Relaxed crystal structures

Zr5Os4Cu (P4/nmm), relaxed in r2SCAN:
{"group": "P4/nmm", "origin": 2, "cell": {"a": 4.616, "c": 16.441}, "sites": [["Zr", "2a", 0.75, 0.25, 0], ["Zr", "4f", 0.75, 0.25, 0.2002], ["Zr", "4f", 0.75, 0.25, 0.4002], ["Cu", "2c", 0.25, 0.25, 0.1019], ["Os", "2c", 0.25, 0.25, 0.9008], ["Os", "2c", 0.25, 0.25, 0.2993], ["Os", "2c", 0.25, 0.25, 0.7001], ["Os", "2c", 0.25, 0.25, 0.4998]]}

Hf5Re4Cu (P4/nmm), relaxed in r2SCAN:
{"group": "P4/nmm", "origin": 2, "cell": {"a": 4.604, "c": 16.313}, "sites": [["Hf", "2a", 0.75, 0.25, 0], ["Hf", "4f", 0.75, 0.25, 0.2007], ["Hf", "4f", 0.75, 0.25, 0.3995], ["Cu", "2c", 0.25, 0.25, 0.1], ["Re", "2c", 0.25, 0.25, 0.9034], ["Re", "2c", 0.25, 0.25, 0.2981], ["Re", "2c", 0.25, 0.25, 0.7018], ["Re", "2c", 0.25, 0.25, 0.4997]]}

HfTa7WCu (P4/nmm), relaxed in r2SCAN:
{"group": "P4/nmm", "origin": 2, "cell": {"a": 3.276, "c": 32.643}, "sites": [["Cu", "2c", 0.25, 0.25, 0.019], ["Hf", "2c", 0.25, 0.25, 0.9347], ["Ta", "2c", 0.25, 0.25, 0.1217], ["W", "2c", 0.25, 0.25, 0.8308], ["Ta", "2c", 0.25, 0.25, 0.2176], ["Ta", "2c", 0.25, 0.25, 0.7298], ["Ta", "2c", 0.25, 0.25, 0.3209], ["Ta", "2c", 0.25, 0.25, 0.6283], ["Ta", "2c", 0.25, 0.25, 0.4233], ["Ta", "2c", 0.25, 0.25, 0.5254]]}

Hf5TaOs3Cu (P4/nmm), relaxed in r2SCAN:
{"group": "P4/nmm", "origin": 2, "cell": {"a": 4.6, "c": 16.528}, "sites": [["Hf", "2a", 0.75, 0.25, 0], ["Hf", "4f", 0.75, 0.25, 0.197], ["Hf", "4f", 0.75, 0.25, 0.402], ["Cu", "2c", 0.25, 0.25, 0.0975], ["Os", "2c", 0.25, 0.25, 0.9046], ["Os", "2c", 0.25, 0.25, 0.2987], ["Ta", "2c", 0.25, 0.25, 0.7018], ["Os", "2c", 0.25, 0.25, 0.501]]}
